Relaxed structures from a DFT study of La in place of Zr paired with a vacancy of O at the 180° domain wall on (010) in polar orthorhombic (Pca21) ZrO2

They can include metastable forms and reference structures, such as a clean host or a free molecule. Learned potentials proposed many of the starting structures, and made any amorphous part.

The defect with the wall at one place (LaO111Zr55, charge +1), relaxed in r2SCAN+rVV10:
167
Lattice="5.0826 5.2714 0 -5.0826 5.2714 0 0.0007 0.0002 35.3542" pbc="T T T"
O -1.225 1.378 0.226
O -3.768 6.53 0.229
O 1.314 6.53 0.228
O -1.225 6.65 0.226
Zr 0.076 2.816 1.146
Zr -2.466 5.099 1.149
Zr 2.616 5.099 1.149
Zr 0.075 8.087 1.146
O -3.114 3.315 2.122
O 1.969 3.315 2.123
O -0.57 4.608 2.122
O -0.57 9.879 2.122
O -0.554 1.979 2.899
O -3.093 5.95 2.9
O 1.989 5.95 2.9
O -0.555 7.25 2.9
Zr 0.099 0.185 3.839
Zr 0.098 5.457 3.839
Zr -2.442 7.749 3.843
Zr 2.641 7.749 3.842
O -1.179 3.893 4.824
O -3.72 4.049 4.824
O 1.364 4.05 4.824
O -1.18 9.164 4.826
O -1.167 1.251 5.233
O -1.166 6.523 5.236
O -3.709 6.693 5.235
O 1.374 6.692 5.234
Zr 0.089 2.822 6.17
Zr -2.451 5.128 6.176
Zr 2.632 5.129 6.173
Zr 0.093 8.093 6.174
O -3.143 3.358 7.186
O 1.929 3.365 7.193
O -0.603 4.598 7.191
O -0.606 9.867 7.189
O -0.585 1.975 7.905
O -3.122 5.987 7.911
O 1.957 5.988 7.913
O -0.581 7.246 7.913
Zr 0.104 0.195 8.863
Zr 0.114 5.464 8.862
Zr -2.436 7.776 8.862
Zr 2.65 7.772 8.867
O -1.167 3.892 9.883
O -3.717 4.075 9.876
O 1.379 4.09 9.903
O -1.182 9.165 9.879
O -1.153 1.245 10.249
O 1.392 1.466 10.261
O -1.144 6.525 10.262
O 1.397 6.728 10.281
Zr 0.098 2.836 11.22
Zr -2.434 5.158 11.198
Zr 2.64 5.164 11.225
Zr 0.086 8.1 11.203
O -0.655 9.84 12.242
O -3.227 3.428 12.271
O 1.854 3.442 12.344
O -0.643 4.594 12.284
O -0.651 1.948 12.877
O -3.112 6.043 12.888
O 1.937 6.004 12.983
O -0.58 7.22 12.957
Zr -4.897 5.458 13.847
Zr -2.438 2.559 13.875
Zr 0.151 5.452 13.936
Zr -2.362 7.83 13.916
O -1.143 3.867 14.93
O -3.653 4.182 15.022
O -1.091 9.202 14.951
O -1.109 1.238 15.188
O 1.382 1.558 15.152
O 1.397 4.159 15.273
O -1.132 6.503 15.325
O 1.4 6.866 15.307
Zr 0.021 2.718 16.233
Zr -2.396 5.194 16.339
Zr 2.7 5.377 16.322
Zr 0.036 8.081 16.345
O -0.697 4.41 17.375
O -3.493 3.678 17.531
O 3.609 4.001 17.515
O -3.319 6.643 17.626
O -1.063 1.759 17.665
O 1.742 6.008 17.971
O -0.624 7.011 18.002
La -4.945 5.308 18.918
Zr 0.096 5.343 19.089
Zr -2.263 7.719 19.134
Zr 2.583 7.693 19.12
O 1.481 3.977 19.906
O -1.091 3.771 20.003
O -3.579 3.914 20.181
O -1.109 8.988 20.244
O -1.148 6.421 20.404
O -3.609 6.643 20.431
O 1.357 6.575 20.442
O -1.227 1.273 20.45
Zr 0.146 2.718 21.424
Zr 2.688 5.048 21.461
Zr -2.388 5.051 21.49
Zr 0.193 8.007 21.534
O 1.982 3.284 22.396
O -0.505 4.556 22.361
O -0.527 9.847 22.438
O -3.069 3.28 22.484
O -0.546 1.925 23.165
O -3.099 5.916 23.173
O 1.973 5.921 23.155
O -0.591 7.169 23.179
Zr 0.099 0.139 24.171
Zr 0.097 5.396 24.153
Zr -2.46 7.701 24.157
Zr 2.651 7.683 24.192
O 1.332 3.863 25.082
O -1.205 3.978 25.073
O 1.335 9.126 25.099
O -1.213 9.246 25.081
O -1.173 1.221 25.538
O -1.183 6.495 25.524
O -3.718 6.621 25.53
O 1.355 6.599 25.523
Zr 0.064 2.785 26.482
Zr -2.482 5.065 26.478
Zr 2.602 5.058 26.482
Zr 0.054 8.049 26.473
O -1.84 3.273 27.42
O -4.389 4.579 27.426
O 0.698 4.576 27.427
O -1.845 8.543 27.426
O 0.693 1.939 28.207
O -1.851 5.918 28.207
O 3.23 5.919 28.207
O 0.694 7.209 28.202
Zr 0.038 0.147 29.171
Zr 0.039 5.422 29.173
Zr -2.504 7.713 29.177
Zr 2.579 7.715 29.172
O 1.305 3.862 30.12
O -1.237 4.009 30.118
O 3.845 4.009 30.12
O 1.306 9.132 30.12
O -1.235 1.374 30.543
O -3.776 6.499 30.545
O 1.306 6.5 30.543
O -1.233 6.644 30.545
Zr 0.033 2.794 31.497
Zr -2.507 5.085 31.5
Zr 2.575 5.086 31.5
Zr 0.034 8.066 31.498
O -1.86 3.294 32.457
O -4.404 4.592 32.456
O 0.678 4.593 32.455
O -1.86 8.565 32.457
O 0.687 1.962 33.239
O -1.857 5.931 33.24
O 3.226 5.931 33.24
O 0.687 7.233 33.239
Zr 0.044 0.174 34.191
Zr 0.044 5.445 34.19
Zr -2.497 7.726 34.194
Zr 2.585 7.726 34.194
O -1.199 3.896 35.133
O -3.739 4.011 35.13
O 1.344 4.011 35.13
O -1.199 9.167 35.132
